Relaxed surfaces of V2WO6 (P42/mnm)

Miller indices refer to the conventional cell with roughly a = 4.6 Å, c = 8.9 Å. A slab's termination, or an adsorbate's site, needn't be the most stable one. Unless it was free, the lattice is the bulk crystal's, which may come from another functional.

A (110) slab with NH3 added as an adsorbate (3 H, 1 N, 36 O, 12 V and 6 W atoms, net moment 2 μB), relaxed in r2SCAN with the first 33 atoms held:
58
Lattice="6.5543 0 0 0 8.8176 0 0 0 24.0185" pbc="T T F"
O 0 2.991 6.234
O 0 5.894 6.207
O 0 8.736 6.189
V 0 7.475 7.238
O 2.019 1.382 7.269
O 4.535 1.382 7.269
W 0 4.441 7.305
O 1.988 4.42 7.291
O 4.566 4.42 7.291
O 2.035 7.455 7.284
O 4.52 7.455 7.284
V 0 1.471 7.506
V 3.277 2.957 7.541
V 3.277 5.874 7.566
W 3.277 0.01 7.703
O 0 3.003 8.771
O 0 5.792 8.764
O 0 8.77 8.792
O 3.277 2.95 9.36
O 3.277 5.835 9.372
O 3.277 8.809 9.479
O 1.29 1.393 10.759
O 5.264 1.393 10.759
V 3.277 1.616 10.759
V 0 2.943 10.759
O 1.401 4.402 10.759
W 3.277 4.382 10.759
O 5.154 4.402 10.759
V 0 5.833 10.759
V 3.277 7.175 10.759
O 1.303 7.378 10.759
O 5.252 7.378 10.759
W 0 8.777 10.759
O 3.279 2.954 12.144
O 3.279 5.826 12.133
O 3.282 8.813 12.082
O 6.549 3.021 12.746
O 6.547 8.765 12.727
O 6.55 5.792 12.768
V 3.272 2.947 13.95
V 3.273 5.85 13.93
W 3.274 8.81 13.896
V 6.55 1.457 14.002
O 1.991 1.407 14.181
O 4.55 1.403 14.208
O 1.983 4.403 14.238
O 4.564 4.402 14.245
W 6.548 4.413 14.211
O 2.007 7.402 14.161
O 4.535 7.406 14.191
V 6.553 7.444 14.25
O 6.553 2.967 15.303
O 6.552 5.872 15.318
O 0.019 8.694 15.342
N 3.16 0.004 16.224
H 2.173 0.01 16.474
H 3.608 0.821 16.623
H 3.603 8.008 16.635

A (110) slab with NH3 added as an adsorbate (3 H, 1 N, 36 O, 12 V and 6 W atoms, net moment 2 μB), relaxed in r2SCAN with the first 33 atoms held:
58
Lattice="6.5543 0 0 0 8.8176 0 0 0 24.0185" pbc="T T F"
O 0 2.991 6.234
O 0 5.894 6.207
O 0 8.736 6.189
V 0 7.475 7.238
O 2.019 1.382 7.269
O 4.535 1.382 7.269
W 0 4.441 7.305
O 1.988 4.42 7.291
O 4.566 4.42 7.291
O 2.035 7.455 7.284
O 4.52 7.455 7.284
V 0 1.471 7.506
V 3.277 2.957 7.541
V 3.277 5.874 7.566
W 3.277 0.01 7.703
O 0 3.003 8.771
O 0 5.792 8.764
O 0 8.77 8.792
O 3.277 2.95 9.36
O 3.277 5.835 9.372
O 3.277 8.809 9.479
O 1.29 1.393 10.759
O 5.264 1.393 10.759
V 3.277 1.616 10.759
V 0 2.943 10.759
O 1.401 4.402 10.759
W 3.277 4.382 10.759
O 5.154 4.402 10.759
V 0 5.833 10.759
V 3.277 7.175 10.759
O 1.303 7.378 10.759
O 5.252 7.378 10.759
W 0 8.777 10.759
O 3.282 8.801 12.02
O 3.282 5.839 12.133
O 3.276 2.963 12.167
O 6.55 8.763 12.726
O 6.549 3.005 12.754
O 6.55 5.805 12.756
W 3.277 0.006 13.793
V 3.28 5.882 13.93
V 6.548 1.474 14.001
V 3.276 2.958 14.067
O 2.003 1.352 14.21
O 4.542 1.36 14.238
O 4.583 4.446 14.214
W 0 4.454 14.2
O 1.971 4.463 14.185
O 2.037 7.453 14.235
O 4.519 7.453 14.246
V 0 7.482 14.281
O 0.029 3.007 15.305
O 0.002 5.903 15.321
O 0.004 8.745 15.34
N 3.092 2.93 16.248
H 2.092 2.891 16.433
H 3.537 2.13 16.683
H 3.47 3.761 16.688

A (110) slab (36 O, 12 V and 6 W atoms, net moment 2 μB), relaxed in r2SCAN with the first 33 atoms held:
54
Lattice="6.5543 0 0 0 8.8176 0 0 0 24.0185" pbc="T T F"
O 0 2.991 6.234
O 0 5.894 6.207
O 0 8.736 6.189
V 0 7.475 7.238
O 2.019 1.382 7.269
O 4.535 1.382 7.269
W 0 4.441 7.305
O 1.988 4.42 7.291
O 4.566 4.42 7.291
O 2.035 7.455 7.284
O 4.52 7.455 7.284
V 0 1.471 7.506
V 3.277 2.957 7.541
V 3.277 5.874 7.566
W 3.277 0.01 7.703
O 0 3.003 8.771
O 0 5.792 8.764
O 0 8.77 8.792
O 3.277 2.95 9.36
O 3.277 5.835 9.372
O 3.277 8.809 9.479
O 1.29 1.393 10.759
O 5.264 1.393 10.759
V 3.277 1.616 10.759
V 0 2.943 10.759
O 1.401 4.402 10.759
W 3.277 4.382 10.759
O 5.154 4.402 10.759
V 0 5.833 10.759
V 3.277 7.175 10.759
O 1.303 7.378 10.759
O 5.252 7.378 10.759
W 0 8.777 10.759
O 3.279 8.808 12.038
O 3.277 5.836 12.146
O 3.277 2.95 12.159
O 0.003 3.002 12.748
O 0.001 8.769 12.724
O 0.002 5.794 12.755
W 3.28 0.01 13.815
V 0.002 1.474 14.01
V 3.278 2.957 13.977
V 3.279 5.875 13.952
O 2.022 1.381 14.247
O 4.537 1.383 14.249
W 0.001 4.444 14.215
O 1.99 4.422 14.226
O 4.568 4.421 14.225
O 2.037 7.456 14.235
O 4.521 7.456 14.237
V 0.002 7.476 14.279
O 0.003 2.995 15.285
O 0 5.897 15.313
O 0.003 8.739 15.326
